Relaxed structures from a DFT study of ZrCl4 adsorbed on Si(100)-(2×1), with one OH and one H on each dimer, and every OH on the same side of the row

They can include metastable forms and reference structures, such as a clean host or a free molecule. Learned potentials proposed many of the starting structures, and made any amorphous part.

A slab (Cl4H24O4Si56Zr), relaxed in r2SCAN+rVV10 with the first 32 atoms held:
89
Lattice="10.8715 0 0 0 10.8715 0 0 0 32" pbc="T T F"
H 0.806 0.806 5.006
H 6.239 0.804 5
H 1.912 1.912 5.006
H 7.35 1.914 5
H 3.524 3.524 5.006
H 8.957 3.522 5
H 4.63 4.63 5.006
H 10.068 4.632 5
H 0.804 6.239 5
H 6.242 6.242 5.006
H 7.348 7.348 5.006
H 1.914 7.35 5
H 3.522 8.957 5
H 8.959 8.959 5.006
H 4.632 10.068 5
H 10.066 10.066 5.006
Si 0 0 5.928
Si 5.436 0 5.928
Si 2.718 2.718 5.928
Si 8.154 2.718 5.928
Si 0 5.436 5.928
Si 5.436 5.436 5.928
Si 2.718 8.154 5.928
Si 8.154 8.154 5.928
Si 4.077 1.359 7.287
Si 9.513 1.359 7.287
Si 1.359 4.077 7.287
Si 6.795 4.077 7.287
Si 4.077 6.795 7.287
Si 9.513 6.795 7.287
Si 1.359 9.513 7.287
Si 6.795 9.513 7.287
Si 8.133 0.025 8.641
Si 5.456 2.696 8.645
Si 10.848 2.739 8.644
Si 8.181 5.411 8.642
Si 2.699 5.461 8.642
Si 0.024 8.132 8.646
Si 5.408 8.175 8.642
Si 2.735 10.854 8.648
Si 1.349 1.36 9.932
Si 4.074 4.079 9.924
Si 6.792 6.789 9.911
Si 9.516 9.52 9.92
Si 6.796 1.357 10.077
Si 9.52 4.078 10.082
Si 1.371 6.799 10.082
Si 4.067 9.506 10.079
Si 2.712 2.725 11.244
Si 5.461 5.413 11.243
Si 8.152 8.149 11.217
Si 0.014 10.851 11.261
Si 8.161 2.712 11.474
Si 0.02 5.438 11.475
Si 2.719 8.153 11.5
Si 5.427 10.866 11.462
Si 9.58 1.283 12.723
Si 4.002 1.425 12.7
Si 6.745 4.129 12.743
Si 4.17 6.708 12.719
Si 9.45 6.873 12.685
Si 6.858 9.436 12.705
Si 1.43 4.01 12.759
Si 1.292 9.573 12.776
Si 2.228 0.518 13.947
Si 3.287 4.894 13.937
Si 7.713 5.916 13.932
Si 5.989 7.606 13.915
Si 10.331 8.658 13.939
Si 8.626 10.366 13.939
Si 0.492 2.196 13.96
Si 4.966 3.162 13.953
H 5.304 2.697 15.322
H 8.165 5.588 15.309
H 2.617 0.232 15.356
H 10.59 8.261 15.35
O 10.805 2.521 15.492
O 2.906 5.386 15.534
O 5.492 7.985 15.498
O 8.037 10.704 15.454
H 2.04 5.82 15.578
H 8.581 0.372 16.036
Cl 2.451 8.278 16
H 6.007 8.653 15.974
H 0.576 2.768 16.163
Cl 5.71 5.13 16.788
Zr 4.088 6.857 17.08
Cl 5.19 8.398 18.489
Cl 2.68 5.896 18.696

A slab (Cl4H24O4Si56Zr), relaxed in r2SCAN+rVV10 with the first 32 atoms held:
89
Lattice="10.8715 0 0 0 10.8715 0 0 0 32" pbc="T T F"
H 0.806 0.806 5.006
H 6.239 0.804 5
H 1.912 1.912 5.006
H 7.35 1.914 5
H 3.524 3.524 5.006
H 8.957 3.522 5
H 4.63 4.63 5.006
H 10.068 4.632 5
H 0.804 6.239 5
H 6.242 6.242 5.006
H 7.348 7.348 5.006
H 1.914 7.35 5
H 3.522 8.957 5
H 8.959 8.959 5.006
H 4.632 10.068 5
H 10.066 10.066 5.006
Si 0 0 5.928
Si 5.436 0 5.928
Si 2.718 2.718 5.928
Si 8.154 2.718 5.928
Si 0 5.436 5.928
Si 5.436 5.436 5.928
Si 2.718 8.154 5.928
Si 8.154 8.154 5.928
Si 4.077 1.359 7.287
Si 9.513 1.359 7.287
Si 1.359 4.077 7.287
Si 6.795 4.077 7.287
Si 4.077 6.795 7.287
Si 9.513 6.795 7.287
Si 1.359 9.513 7.287
Si 6.795 9.513 7.287
Si 8.13 0.019 8.644
Si 5.45 2.687 8.642
Si 10.853 2.746 8.646
Si 8.189 5.419 8.642
Si 2.691 5.455 8.643
Si 0.012 8.124 8.645
Si 5.415 8.18 8.642
Si 2.741 10.864 8.646
Si 1.369 1.38 9.933
Si 4.054 4.055 9.919
Si 6.815 6.81 9.912
Si 9.496 9.499 9.926
Si 6.791 1.354 10.077
Si 9.531 4.092 10.086
Si 1.343 6.779 10.081
Si 4.081 9.524 10.073
Si 5.476 5.392 11.169
Si 0.024 10.845 11.202
Si 2.698 2.74 11.307
Si 8.143 8.157 11.287
Si 8.167 2.719 11.445
Si 2.707 8.155 11.436
Si 5.437 -0.001 11.494
Si 0.009 5.433 11.534
Si 9.594 1.269 12.64
Si 4.168 6.699 12.58
Si 4.012 1.428 12.747
Si 6.746 4.141 12.697
Si 1.296 9.571 12.711
Si 9.447 6.877 12.77
Si 6.843 9.454 12.794
Si 1.406 4.008 12.868
Si 2.23 0.47 13.943
Si 4.982 3.211 13.94
Si 3.319 4.958 13.904
Si 7.639 5.931 13.94
Si 5.884 7.587 13.901
Si 10.365 8.699 13.948
Si 8.666 10.418 13.947
Si 0.46 2.113 13.976
H 2.578 0.065 15.337
H 5.39 2.888 15.335
H 7.929 5.55 15.353
O 5.107 7.734 15.387
H 10.748 8.409 15.358
O 8.261 0.062 15.467
O 10.647 2.219 15.49
O 3.155 5.657 15.476
H 3.765 6.422 15.598
H 8.853 0.737 15.824
Cl 0.042 5.589 16.006
H 5.577 8.085 16.15
H 0.389 2.408 16.212
Cl 2.677 2.955 16.887
Zr 1.94 5.185 17.33
Cl 3.24 6.979 18.169
Cl 0.845 4.672 19.342

A slab (Cl4H24O4Si56Zr), relaxed in r2SCAN+rVV10 with the first 32 atoms held:
89
Lattice="10.8715 0 0 0 10.8715 0 0 0 32" pbc="T T F"
H 0.806 0.806 5.006
H 6.239 0.804 5
H 1.912 1.912 5.006
H 7.35 1.914 5
H 3.524 3.524 5.006
H 8.957 3.522 5
H 4.63 4.63 5.006
H 10.068 4.632 5
H 0.804 6.239 5
H 6.242 6.242 5.006
H 7.348 7.348 5.006
H 1.914 7.35 5
H 3.522 8.957 5
H 8.959 8.959 5.006
H 4.632 10.068 5
H 10.066 10.066 5.006
Si 0 0 5.928
Si 5.436 0 5.928
Si 2.718 2.718 5.928
Si 8.154 2.718 5.928
Si 0 5.436 5.928
Si 5.436 5.436 5.928
Si 2.718 8.154 5.928
Si 8.154 8.154 5.928
Si 4.077 1.359 7.287
Si 9.513 1.359 7.287
Si 1.359 4.077 7.287
Si 6.795 4.077 7.287
Si 4.077 6.795 7.287
Si 9.513 6.795 7.287
Si 1.359 9.513 7.287
Si 6.795 9.513 7.287
Si 8.132 0.021 8.64
Si 5.452 2.698 8.646
Si 10.852 2.74 8.641
Si 8.182 5.412 8.642
Si 2.697 5.46 8.646
Si 0.025 8.13 8.646
Si 5.409 8.175 8.639
Si 2.734 10.855 8.649
Si 1.353 1.368 9.934
Si 4.07 4.079 9.932
Si 6.793 6.793 9.909
Si 9.514 9.515 9.918
Si 6.792 1.354 10.072
Si 9.532 4.084 10.078
Si 1.37 6.798 10.087
Si 4.062 9.498 10.075
Si 5.453 5.429 11.239
Si 8.158 8.142 11.224
Si 0.011 10.855 11.245
Si 2.71 2.728 11.266
Si 8.172 2.712 11.449
Si 0.025 5.44 11.491
Si 2.713 8.154 11.508
Si 5.423 10.853 11.455
Si 9.578 1.284 12.703
Si 3.996 1.395 12.706
Si 6.764 4.133 12.7
Si 4.166 6.717 12.739
Si 9.455 6.873 12.709
Si 6.856 9.434 12.7
Si 1.433 4.019 12.794
Si 1.277 9.582 12.766
Si 4.999 3.147 13.886
Si 3.333 4.874 13.936
Si 7.705 5.901 13.931
Si 6.001 7.601 13.915
Si 10.32 8.678 13.946
Si 8.617 10.38 13.927
Si 2.207 0.517 13.959
Si 0.471 2.201 13.961
H 5.324 2.803 15.304
H 8.088 5.551 15.326
H 2.59 0.209 15.366
Cl 2.516 8.07 15.412
H 10.575 8.316 15.366
O 8.032 10.735 15.441
O 10.729 2.511 15.475
O 5.554 7.961 15.52
O 3.21 5.204 15.621
H 8.578 0.415 16.009
H 6.08 8.625 15.987
H 0.391 3.01 16.1
H 3.58 4.464 16.127
Zr 3.965 7.011 17.014
Cl 5.674 5.345 17.324
Cl 4.747 8.835 18.3
Cl 2.363 6.224 18.545

A slab (Cl4H24O4Si56Zr), relaxed in r2SCAN+rVV10 with the first 32 atoms held:
89
Lattice="10.8715 0 0 0 10.8715 0 0 0 32" pbc="T T F"
H 0.806 0.806 5.006
H 6.239 0.804 5
H 1.912 1.912 5.006
H 7.35 1.914 5
H 3.524 3.524 5.006
H 8.957 3.522 5
H 4.63 4.63 5.006
H 10.068 4.632 5
H 0.804 6.239 5
H 6.242 6.242 5.006
H 7.348 7.348 5.006
H 1.914 7.35 5
H 3.522 8.957 5
H 8.959 8.959 5.006
H 4.632 10.068 5
H 10.066 10.066 5.006
Si 0 0 5.928
Si 5.436 0 5.928
Si 2.718 2.718 5.928
Si 8.154 2.718 5.928
Si 0 5.436 5.928
Si 5.436 5.436 5.928
Si 2.718 8.154 5.928
Si 8.154 8.154 5.928
Si 4.077 1.359 7.287
Si 9.513 1.359 7.287
Si 1.359 4.077 7.287
Si 6.795 4.077 7.287
Si 4.077 6.795 7.287
Si 9.513 6.795 7.287
Si 1.359 9.513 7.287
Si 6.795 9.513 7.287
Si 8.132 0.028 8.641
Si 5.456 2.703 8.645
Si 10.848 2.739 8.646
Si 8.18 5.406 8.643
Si 2.695 5.458 8.643
Si 0.025 8.132 8.642
Si 5.413 8.174 8.64
Si 2.732 10.855 8.648
Si 1.35 1.364 9.939
Si 4.075 4.084 9.928
Si 6.795 6.787 9.91
Si 9.518 9.52 9.913
Si 6.804 1.373 10.076
Si 9.516 4.07 10.089
Si 1.351 6.784 10.078
Si 4.072 9.511 10.071
Si 5.448 5.433 11.248
Si 8.169 8.139 11.207
Si 2.715 2.728 11.253
Si 10.862 10.87 11.263
Si 5.445 0.003 11.446
Si 8.161 2.719 11.502
Si 0 5.426 11.493
Si 2.716 8.139 11.464
Si 4.028 1.425 12.702
Si 6.732 4.153 12.748
Si 4.153 6.736 12.723
Si 9.425 6.853 12.716
Si 6.875 9.437 12.658
Si 1.285 9.551 12.717
Si 9.564 1.274 12.78
Si 1.429 4.014 12.769
Si 2.262 0.452 13.906
Si 0.565 2.147 13.916
Si 4.944 3.201 13.942
Si 3.268 4.922 13.937
Si 7.61 5.984 13.936
Si 5.922 7.707 13.934
Si 10.358 8.64 13.929
Si 8.621 10.323 13.968
H 2.591 0.136 15.331
O 10.675 5.158 15.319
H 10.796 6.115 15.289
H 10.735 8.242 15.326
H 5.247 2.836 15.353
H 7.936 5.679 15.356
O 5.462 8.201 15.44
O 8.082 10.559 15.511
O 0.249 2.447 15.578
H 8.159 0.575 15.891
Cl 2.921 5.462 15.916
H 6.069 8.796 15.895
H 0.896 2.063 16.187
Cl 8.075 2.787 16.273
Zr 10.031 4.093 16.796
Cl 9.103 5.813 18.107
Cl 0.721 3.259 18.393

A slab (H24O4Si56), relaxed in r2SCAN+rVV10 with the first 32 atoms held:
84
Lattice="10.8715 0 0 0 10.8715 0 0 0 28" pbc="T T F"
H 0.806 0.806 5.006
H 6.239 0.804 5
H 1.912 1.912 5.006
H 7.35 1.914 5
H 3.524 3.524 5.006
H 8.957 3.522 5
H 4.63 4.63 5.006
H 10.068 4.632 5
H 0.804 6.239 5
H 6.242 6.242 5.006
H 7.348 7.348 5.006
H 1.914 7.35 5
H 3.522 8.957 5
H 8.959 8.959 5.006
H 4.632 10.068 5
H 10.066 10.066 5.006
Si 0 0 5.928
Si 5.436 0 5.928
Si 2.718 2.718 5.928
Si 8.154 2.718 5.928
Si 0 5.436 5.928
Si 5.436 5.436 5.928
Si 2.718 8.154 5.928
Si 8.154 8.154 5.928
Si 4.077 1.359 7.287
Si 9.513 1.359 7.287
Si 1.359 4.077 7.287
Si 6.795 4.077 7.287
Si 4.077 6.795 7.287
Si 9.513 6.795 7.287
Si 1.359 9.513 7.287
Si 6.795 9.513 7.287
Si 8.131 0.022 8.643
Si 5.455 2.693 8.643
Si 10.851 2.741 8.645
Si 8.182 5.414 8.643
Si 2.695 5.458 8.643
Si 0.019 8.129 8.644
Si 5.413 8.178 8.643
Si 2.74 10.856 8.645
Si 1.362 1.367 9.929
Si 4.069 4.07 9.921
Si 6.802 6.798 9.916
Si 9.508 9.509 9.922
Si 6.793 1.357 10.078
Si 9.519 4.08 10.083
Si 1.355 6.79 10.08
Si 4.077 9.518 10.077
Si 5.457 5.415 11.217
Si 0.013 10.855 11.231
Si 2.715 2.724 11.265
Si 8.154 8.15 11.252
Si 8.16 2.711 11.467
Si 0.009 5.431 11.494
Si 2.719 8.152 11.465
Si 5.439 10.869 11.483
Si 9.594 1.279 12.7
Si 4.01 1.427 12.734
Si 6.734 4.136 12.719
Si 4.156 6.706 12.672
Si 9.447 6.863 12.733
Si 6.859 9.439 12.747
Si 1.297 9.575 12.729
Si 1.432 4.012 12.777
Si 2.216 0.498 13.943
Si 4.938 3.225 13.939
Si 7.654 5.93 13.934
Si 5.918 7.615 13.929
Si 8.678 10.364 13.944
Si 0.493 2.202 13.962
Si 3.241 4.961 13.965
Si 10.378 8.652 13.95
H 2.582 0.122 15.343
H 5.328 2.852 15.335
H 8.004 5.568 15.341
H 10.74 8.292 15.353
O 0.043 2.653 15.493
O 2.842 5.467 15.49
O 5.319 7.911 15.461
O 8.344 10.762 15.536
H 7.645 0.54 15.661
H 3.398 6.171 15.841
H 10.442 1.988 16.003
H 5.936 8.28 16.1
